Relaxed structures: amorphous Sb19Ge14S47Te20

A learned potential made each cell by melting and quenching, and DFT then relaxed it at 0 K.

A cell of the glass, with its volume free (Ge14S46Sb18Te20), relaxed in r2SCAN+rVV10:
98
Lattice="14.2492 0 0 0 14.2492 0 0 0 14.2492" pbc="T T T"
Te 8.167 4.544 0.057
Ge 8.816 8.921 0.107
Sb 1.135 3.684 0.271
Sb 13.899 10.929 0.279
Te 5.584 3.768 0.547
Sb 12.223 7.846 0.873
Te 11.146 11.612 0.887
S 5.155 14.197 0.918
Sb 2.708 0.032 1.337
Te 10.649 1.861 1.257
S 11.602 5.55 1.624
Sb 5.791 11.932 1.571
S 13.946 2.366 2.189
Te 9.722 9.58 2.409
Sb 9.036 3.867 2.678
S 0.457 6.114 3.018
Te 0.609 11.454 2.976
S 6.952 6.688 3.126
S 3.612 8.271 3.067
S 3.881 11.882 3.121
S 8.79 13.237 3.084
S 7.139 2.392 3.244
S 3.078 1.419 3.351
Sb 11.108 14.111 3.457
Ge 12.585 5.654 3.627
S 3.81 4.8 3.721
Ge 0.98 1.908 3.886
Ge 4.902 6.698 4.021
Te 12.358 11.004 4.102
Ge 8.124 0.711 4.345
Ge 4.328 10.027 4.279
S 6.509 10.172 4.532
Ge 1.828 5.331 4.637
S 11.992 3.863 4.783
S 14.011 0.324 4.86
S 11.681 7.195 4.993
Sb 7.558 7.948 5.188
S 10.078 1.185 5.306
Sb 1.064 8.863 5.302
S 1.116 3.452 5.537
S 6.499 14.225 5.632
S 8.713 5.183 6.001
Ge 10.915 5.369 6.109
S 3.014 10.198 6.058
S 5.447 7.092 6.151
Te 5.527 2.144 6.359
S 1.887 6.734 6.354
Ge 12.582 10.985 6.696
S 10.454 10.184 6.805
Sb 0.739 13.683 6.997
S 14.24 9.694 7.438
S 12.658 13.032 7.53
S 11.909 5.477 8.116
S 7.306 11.131 8.066
Sb 7.422 4.366 8.233
Te 4.459 0.448 8.261
Te 0.339 1.892 8.299
Te 3.434 4.387 8.292
S 9.417 2.911 8.618
Ge 9.437 10.781 8.723
S 4.052 11.567 9.072
Sb 2.447 8.438 9.359
Ge 10.289 4.797 9.501
Te 4.621 6.484 9.64
S 0.583 6.884 9.617
S 8.522 6.098 9.675
S 10.28 12.53 9.757
Sb 7.444 0.485 9.851
Te 12.453 1.163 10.045
Ge 6.101 11.305 9.957
S 0.816 12.582 9.965
S 9.686 9.177 10.238
Sb 3.592 2.396 10.334
Ge 2.638 11.625 10.836
Sb 12.909 7.729 10.928
S 6.059 9.283 10.915
Te 6.325 2.833 11.013
Sb 13.38 3.654 11.127
S 13.195 10.172 11.067
S 6.594 12.949 11.379
S 11.171 4.679 11.53
S 2.365 9.538 11.593
Sb 10.864 10.883 11.581
Sb 1.044 0.171 11.669
Te 9.574 1.4 11.74
Te 2.509 4.823 12.067
S 3.08 13.132 12.395
Ge 6.257 9.706 13.085
Te 14.238 7.016 13.332
S 10.567 7.945 13.297
S 13.374 2.769 13.373
S 8.157 10.871 13.42
S 2.662 1.82 13.883
Te 13.481 13.622 13.86
S 6.948 7.766 13.97
Te 4.022 5.91 14.106
S 4.527 10.612 14.094
Te 8.806 0.298 14.172

A cell of the glass, with its volume free (Ge14S48Sb20Te20), relaxed in r2SCAN+rVV10:
102
Lattice="14.5046 0 0 0 14.5046 0 0 0 14.5046" pbc="T T T"
Te 13.645 6.422 0.383
Te 10.936 13.835 0.421
Ge 1.737 11.01 0.514
S 4.246 3.363 0.735
S 7.065 8.874 0.917
Ge 6.53 6.742 1.101
Te 11.817 10.665 1.058
S 3.06 12.685 1.247
Sb 0.106 2.357 1.386
Te 11.047 8.173 1.876
Sb 6.95 2.745 2.124
S 4.56 6.714 2.211
S 14.022 13.5 2.173
Te 0.48 5.014 2.303
S 0.854 10.051 2.329
Te 6.017 0.062 2.419
S 8.148 5.986 2.447
Sb 10.685 3.912 2.56
S 8.333 11.418 2.746
Sb 3.756 4.47 2.865
Sb 8.434 8.557 3
S 1.682 1.663 3.133
S 12.302 2.089 3.263
Sb 13.467 11.338 3.269
S 8.968 2.512 3.595
Ge 0.764 14.26 3.817
S 5.589 3.338 4.185
S 10.574 13.855 4.226
Sb 1.929 7.943 4.282
Sb 6.18 11.726 4.325
S 2.316 12.791 4.448
S 5.816 9.247 4.628
Ge 9.466 11.957 4.566
S 13.985 8.129 4.727
S 11.317 5.007 4.81
Ge 12.396 3.139 5.228
S 10.771 10.294 5.236
Sb 7.556 5.06 5.359
S 13.936 14.442 5.609
S 2.415 6.026 5.805
S 8.802 7.373 5.87
S 14.453 3.597 5.954
S 2.603 9.45 6.147
S 7.846 12.151 6.099
Ge 10.224 0.146 6.313
Ge 6.808 8.174 6.33
Ge 2.768 13.552 6.496
S 2.701 1.31 6.581
S 5.704 6.245 6.609
Ge 0.467 1.555 6.723
Te 7.711 0.752 6.845
S 4.825 12.772 6.763
S 11.445 1.964 6.918
Ge 13.679 8.483 6.907
S 11.714 7.497 7.152
Ge 11.306 11.018 7.318
Ge 2.446 7.59 7.373
S 13.518 10.662 7.469
Te 7.623 3.358 7.734
S 11.101 13.206 7.832
S 6.594 9.409 8.191
S 1.797 12.684 8.296
Sb 10.642 4.565 8.377
S 0.496 7.578 8.444
Sb 3.777 11.174 8.586
S 14.246 1.346 8.804
S 10.115 10.166 8.971
S 3.542 7.447 9.286
S 9.327 6.463 9.491
Sb 11.297 7.995 9.533
S 12.799 5.236 9.553
Sb 6.007 7.474 9.614
Te 2.186 4.15 10.02
Sb 1.839 1.333 10.071
Te 5.457 12.766 10.208
Te 10.242 2.488 10.291
S 2.427 10.755 11.083
Te 4.666 4.053 11.233
Te 8.774 13.043 11.212
Sb 0.045 11.246 11.433
Sb 12.668 3.995 11.655
Sb 8.611 4.324 11.738
S 5.42 8.812 11.715
S 8.381 10.721 11.84
Ge 6.163 10.906 11.87
Sb 2.055 8.399 12.092
S 14.139 8.923 12.06
Te 0 0.883 12.16
Te 11.285 13.171 12.284
Te 0.598 5.445 12.685
Te 10.719 5.521 13.196
S 5.421 0.552 13.278
Sb 3.474 13.512 13.421
Te 8.376 2.125 13.611
Ge 4.11 5.277 13.654
S 6.449 5.693 13.675
S 0.325 12.165 13.718
Te 2.127 1.762 13.773
S 5.473 11.602 13.928
S 2.849 9.216 14.303
Te 11.052 2.09 14.385
Sb 7.064 13.606 14.366

A cell of the glass, with its volume free (Ge14S46Sb18Te20), relaxed in r2SCAN+rVV10:
98
Lattice="14.3178 0 0 0 14.3178 0 0 0 14.3178" pbc="T T T"
S 11.88 0.971 0.087
Ge 8.551 6.44 0.132
Sb 1.265 2.76 0.276
S 6.86 11.5 0.283
S 11.963 8.951 0.379
Te 0.831 6.502 0.532
S 7.784 4.43 0.623
Sb 6.008 0.189 1.098
Sb 8.412 9.687 1.076
S 8.334 1.035 1.288
S 2.312 4.758 1.266
S 10.36 12.305 1.496
S 5.181 2.515 1.586
Sb 12.435 10.96 1.735
Te 0.644 13.383 1.703
S 3.927 10.643 1.939
Te 11.943 3.741 2.014
S 9.606 6.837 2.082
Ge 6.016 11.424 2.336
Te 1.854 1.341 2.659
Sb 8.528 4.77 2.951
S 7.209 9.849 3.316
S 6.103 13.426 3.338
Te 13.109 5.833 3.415
Te 11.275 9.449 3.819
Te 6.332 6.26 3.948
S 12.315 0.107 3.964
S 1.064 9.759 4.045
Ge 3.131 10.579 4.015
Sb 13.134 2.507 4.283
Te 2.161 6.021 4.837
S 4.018 3.216 4.86
Te 9.819 11.475 4.898
S 3.217 12.568 4.995
S 4.203 9.127 5.32
Ge 5.586 4.557 5.694
Ge 11.295 13.475 5.713
Te 10.939 3.482 5.878
Sb 4.263 1.048 6.042
S 9.846 7.158 6.007
Sb 1.903 8.481 6.044
Sb 0.945 12.631 6.004
S 9.423 0.392 6.064
Sb 12.04 6.039 6.135
S 7.296 3.33 6.548
Te 1.5 0.958 6.678
S 6.637 12.658 6.804
Te 0.896 4.557 6.854
S 4.709 5.818 7.346
Te 12.859 9.72 7.279
S 12.734 13.702 7.465
S 7.023 8.941 7.616
Sb 9.981 9.185 7.579
Ge 8.415 13.647 7.774
Sb 5.602 10.902 8.241
S 4.405 1.861 8.38
Ge 6.502 2.503 8.481
Sb 6.741 6.598 8.497
Te 1.459 11.417 8.633
Sb 11.485 1.989 8.744
S 13.897 2.754 8.981
Sb 1.85 6.098 9.054
Sb 12.78 11.777 9.165
S 7.98 1.001 9.263
Te 9.644 11.992 9.293
S 10.87 4.242 9.668
S 10.524 7.863 9.661
S 6.712 4.018 10.149
S 14.007 6.269 10.206
Ge 12.992 4.305 10.309
S 2.776 4.262 10.424
S 5.208 7.158 10.392
Sb 2.905 13.169 10.463
Te 6.672 11.615 10.722
S 11.935 0.608 10.841
Ge 4.81 5.013 10.919
S 13.093 9.251 11.23
Sb 8.729 8.131 11.291
Te 4.094 10.846 11.564
S 1.167 13.421 12.17
S 9.544 10.256 12.346
Ge 11.595 2.051 12.445
S 6.303 1.424 12.537
S 9.546 2.961 12.465
S 13.044 3.763 12.486
Te 0.797 9.9 12.646
S 9.055 13.65 12.597
S 9.932 6.507 12.699
Te 2.349 7.684 12.794
Ge 11.706 10.038 12.775
S 12.429 12.173 12.892
S 3.032 1.95 13.032
S 5.143 5.001 13.137
Ge 8.399 1.324 13.397
Ge 4.949 2.83 13.716
Ge 10.829 13.361 13.912
Te 2.439 12.504 14.11
S 6.972 7.998 14.214

A cell of the glass, with its volume free (Ge14S48Sb20Te20), relaxed in r2SCAN+rVV10:
102
Lattice="14.4278 0 0 0 14.4278 0 0 0 14.4278" pbc="T T T"
S 12.966 6.005 0.177
Ge 5.825 13.371 0.378
S 14.15 9.425 0.602
Ge 1.615 10.548 0.617
S 9.363 4.593 0.702
S 6.075 6.001 0.732
S 4.885 11.466 1.103
S 7.942 13.323 1.056
Te 12.918 13.744 1.175
S 4.437 0.374 1.372
S 1.713 5.932 1.371
S 10.78 11.155 1.372
S 7.463 9.168 1.551
S 1.489 12.558 1.69
Sb 10.613 0.844 1.906
S 2.838 9.197 1.934
Te 14.289 4.48 1.98
Ge 9.512 9.625 2.311
Ge 3.642 12.909 2.262
Sb 0.731 7.953 2.42
S 11.742 2.837 2.846
S 10.585 7.739 2.786
Te 5.548 4.043 3.017
Sb 8.704 6.168 3.156
Ge 12.896 12.873 3.633
Sb 6.654 10.072 3.714
S 8.587 2.166 3.885
Te 1.614 3.042 3.903
Te 4.587 6.409 4.036
Te 13.036 10.367 4.272
S 8.954 10.623 4.26
S 3.851 12.884 4.446
Te 10.666 13.867 4.444
Sb 1.659 11.678 4.636
S 0.331 13.855 4.572
Sb 10.799 2.597 5.114
Te 6.861 7.574 5.208
Te 4.914 2.463 5.255
Te 10.066 5.336 5.463
Ge 7.327 1.55 5.607
Te 14.218 3.157 5.948
Te 2.288 8.051 5.896
S 6.889 13.823 5.939
S 13.008 7.276 6.346
Sb 11.008 8.603 6.613
Sb 2.867 5.482 6.909
Sb 14.267 0.506 7.045
Te 12.21 11.123 7.143
S 1.849 11.304 7.06
S 2.303 0.568 7.225
S 7.307 10.765 7.185
S 8.546 1.912 7.547
Sb 6.543 4.476 7.538
Sb 8.59 12.851 7.485
Sb 0.221 8.421 7.846
S 4.933 6.278 8.084
Sb 4.997 10.538 8.252
Ge 2.472 13.056 8.278
S 11.662 3.756 8.508
Ge 9.497 3.538 8.878
S 8.391 5.431 8.966
Te 0.968 5.977 9.052
S 4.537 12.842 9.052
S 11.362 0.099 9.338
Te 5.65 2.354 9.251
S 0.125 1.918 9.387
Te 10.518 8.315 9.572
Te 10.751 11.046 9.727
S 7.712 13.582 9.729
S 0.791 12.786 9.776
S 2.563 9.584 9.919
Te 3.588 4.008 10.081
Te 6.764 9.556 10.186
Ge 9.46 0.28 10.478
Sb 12.255 2.197 10.483
Ge 0.749 0.288 10.863
S 9.226 2.491 10.874
Sb 3.641 7.543 10.968
S 13.638 9.886 11.262
Sb 12.579 7.567 11.669
S 2.735 0.545 11.825
Ge 1.318 9.574 11.798
S 10.545 5.433 12.012
S 6.878 4.774 12.06
Ge 2.72 2.758 12.162
S 13.571 0.226 12.347
S 0.697 3.688 12.451
Te 5.478 9.038 12.554
S 6.155 13.418 12.609
S 9.918 14.21 12.637
S 1.808 7.592 12.659
S 8.734 10.812 12.846
S 2.167 11.252 13.023
Sb 4.795 5.337 13.193
S 10.941 8.472 13.241
Sb 11.177 10.902 13.333
Ge 8.237 12.904 13.277
Sb 8.138 6.22 13.58
S 11.896 2.546 13.897
S 4.067 3.054 13.906
Ge 11.303 4.752 13.969
Sb 14.316 2.084 14.179

A cell of the glass, with its volume free (Ge14S46Sb18Te20), relaxed in r2SCAN+rVV10:
98
Lattice="14.173 0 0 0 14.173 0 0 0 14.173" pbc="T T T"
S 11.561 0.844 0.076
S 8.31 11.198 0.318
S 6.046 4.255 0.408
S 1.196 4.707 0.678
S 2.981 1.35 0.981
Ge 2.717 6.319 0.981
S 8.319 1.659 1.067
S 1.864 8.317 1.44
Sb 11.766 12.855 1.402
S 6.09 13.42 1.491
S 12.437 7.562 1.617
Ge 10.429 1.651 1.8
Sb 6.152 6.234 1.921
S 4.912 10.236 1.866
S 8.935 8.023 1.965
Ge 6.821 11.385 2.011
Ge 6.913 3.072 2.075
S 13.921 1.992 2.189
Sb 3.868 12.57 2.171
Sb 1.938 3.093 2.448
S 10.777 3.724 2.534
Te 0.263 12.193 2.574
S 3.858 5.821 2.857
Ge 10.935 8.624 2.853
S 5.108 2.193 3.137
S 10.911 0.035 3.284
S 7.58 4.777 3.375
S 11.137 10.744 3.381
Ge 12.784 3.423 3.465
S 13.911 5.306 3.821
Te 7.856 10.726 4.415
S 7.84 0.646 4.53
Te 0.483 13.965 4.622
Ge 5.604 0.698 4.748
S 4.586 12.94 4.685
S 11.098 7.681 4.842
S 6.907 7.445 4.921
Te 0.913 9.64 5.147
Sb 5.307 9.296 5.26
S 12.451 2.725 5.56
Ge 5.556 5.586 5.551
Ge 8.387 13.028 5.723
Sb 11.773 9.85 5.852
Sb 13.696 4.764 6.265
S 10.554 13.127 6.327
Sb 8.875 3.434 6.359
Te 2.235 3.99 6.538
S 5.065 1.623 6.719
S 10.336 5.299 6.861
S 4.066 7.135 6.863
Sb 0.282 12.154 6.871
Sb 2.572 1.208 6.953
S 6.871 4.664 7.404
Te 1.114 8.004 7.388
Te 9.374 9.732 7.475
S 5.832 10.134 7.529
S 2.635 12.264 7.507
S 7.456 13.121 7.718
Te 13.522 0.599 7.965
Sb 8.523 6.57 7.994
Te 12.69 8.317 8.398
Ge 4.823 8.436 8.485
Sb 9.689 12.331 8.547
Te 9.095 2.075 8.833
S 12.483 4.221 9.37
Te 13.145 10.892 9.526
S 5.052 12.693 9.813
Te 2.483 1.318 9.884
S 6.176 7.263 9.858
Sb 5.304 1.977 10.035
Te 2.825 9.117 10.017
Sb 2.617 12.514 10.02
Ge 10.345 3.994 10.064
S 9.257 5.937 10.245
Te 12.084 0.353 10.294
S 4.794 4.354 10.424
S 1.311 5.149 10.88
S 7.763 10.548 10.902
Ge 6.508 8.838 11.417
Sb 13.686 3.58 11.453
S 4.466 9.629 11.927
Te 8.134 14.161 11.863
Sb 6.099 12.201 12.011
Te 13.148 12.7 11.972
S 10.37 3.259 12.182
Sb 3.145 4.216 12.251
S 13.775 7.455 12.579
Te 5.836 1.276 12.692
S 10.573 9.179 12.777
Te 11.866 4.983 13.072
S 3.789 6.474 13.194
S 7.284 7.733 13.211
Sb 1.442 9.085 13.313
Te 2.786 12.286 13.341
Te 1.308 0.425 13.569
Ge 12.441 8.652 13.867
S 13.722 10.492 14.093
Ge 8.829 9.054 14.171

A cell of the glass, with its volume free (Ge14S48Sb20Te20), relaxed in r2SCAN+rVV10:
102
Lattice="14.5696 0 0 0 14.5696 0 0 0 14.5696" pbc="T T T"
Sb 1.875 11.531 0.056
Te 9.854 7.24 0.171
S 7.886 12.882 0.207
Sb 6.358 2.89 0.314
Ge 8.442 0.45 0.681
Sb 12.58 8.873 0.922
Sb 0.558 5.424 0.964
Sb 9.004 9.878 0.961
Te 4.157 9.27 1.452
S 10.466 0.659 1.56
S 11.48 4.15 1.575
S 11.179 10.735 1.685
S 2.892 12.982 1.782
Sb 5.121 11.899 1.943
S 2.829 5.553 2.011
S 6.895 1.198 2.095
Te 0.03 10.806 2.14
Ge 10.835 6.162 2.34
Te 6.885 5.964 2.632
Sb 9.907 2.73 2.899
S 12.661 7.345 2.879
S 2.815 2.171 3.578
Ge 2.383 4.375 3.853
Te 1.884 10.099 4.047
Sb 14.08 2.208 4.066
S 0.199 4.598 4.266
Te 9.083 5.874 4.295
S 8.986 9.617 4.344
Sb 4.836 7.082 4.399
S 5.443 11.442 4.353
S 10.836 13.106 4.444
S 14.287 13.423 4.402
Te 7.173 13.113 4.686
S 12.803 10.174 4.912
Ge 9.295 11.644 5.12
Te 11.529 2.46 5.215
S 3.88 5.015 5.342
Ge 1.506 12.461 5.278
S 3.277 13.844 5.276
Ge 2.495 1.347 5.664
Te 7.315 2.679 5.764
Sb 12.616 12.356 6.001
S 0.158 7.406 6.224
S 0.414 1.715 6.327
S 6.416 7.074 6.295
S 11.284 7.414 6.518
S 3.422 8.792 6.649
Ge 13.01 8.766 6.601
Sb 9.218 8.796 6.808
Sb 5.756 0.835 7.219
S 9.916 11.165 7.239
S 3.621 2.131 7.415
S 1.214 11.753 7.367
Ge 5.297 8.338 7.778
Sb 9.028 2.646 8.096
S 2.272 5.494 8.095
Sb 1.598 7.899 8.135
S 6.456 10.187 8.234
Te 8.793 5.445 8.327
S 13.343 9.818 8.583
Te 10.945 14.134 8.623
Te 12.56 1.731 9.047
Sb 1.527 13.674 8.956
S 3.967 13.486 9.351
Sb 5.654 4.883 9.516
S 12.639 6.273 9.606
Te 6.852 1.742 9.69
S 4.951 7.344 9.737
Te 9.763 8.74 9.932
Ge 12.291 8.431 9.996
Ge 1.96 5.059 10.234
S 0.235 3.668 10.392
Sb 10.409 5.757 10.609
Sb 6.517 9.908 10.768
S 1.198 12.053 10.768
Te 11.716 12.654 10.805
Te 10.802 2.82 10.892
S 4.015 10.032 10.92
S 3.777 4.057 11.023
Ge 3.42 12.128 11.049
S 7.261 12.304 11.022
S 1.661 7.039 11.258
S 1.852 0.98 11.89
Te 7.018 5.162 12.05
S 13.243 9.004 12.003
Sb 4.268 0.824 12.178
S 10.374 13.723 12.477
Ge 14.376 3.721 12.585
Ge 14.441 7.202 12.569
Ge 8.687 12.28 12.75
S 4.148 12.987 12.971
S 13.054 5.513 13.071
S 9.388 10.203 13.088
Te 4.895 6.402 13.284
Te 13.098 1.702 13.471
S 8.047 1.751 13.47
S 1.665 4.082 13.752
Te 6.108 8.818 14.012
S 14.55 13.048 14.087
Sb 1.053 0.665 14.222
S 4.238 1.739 14.437
S 0.904 7.686 14.505
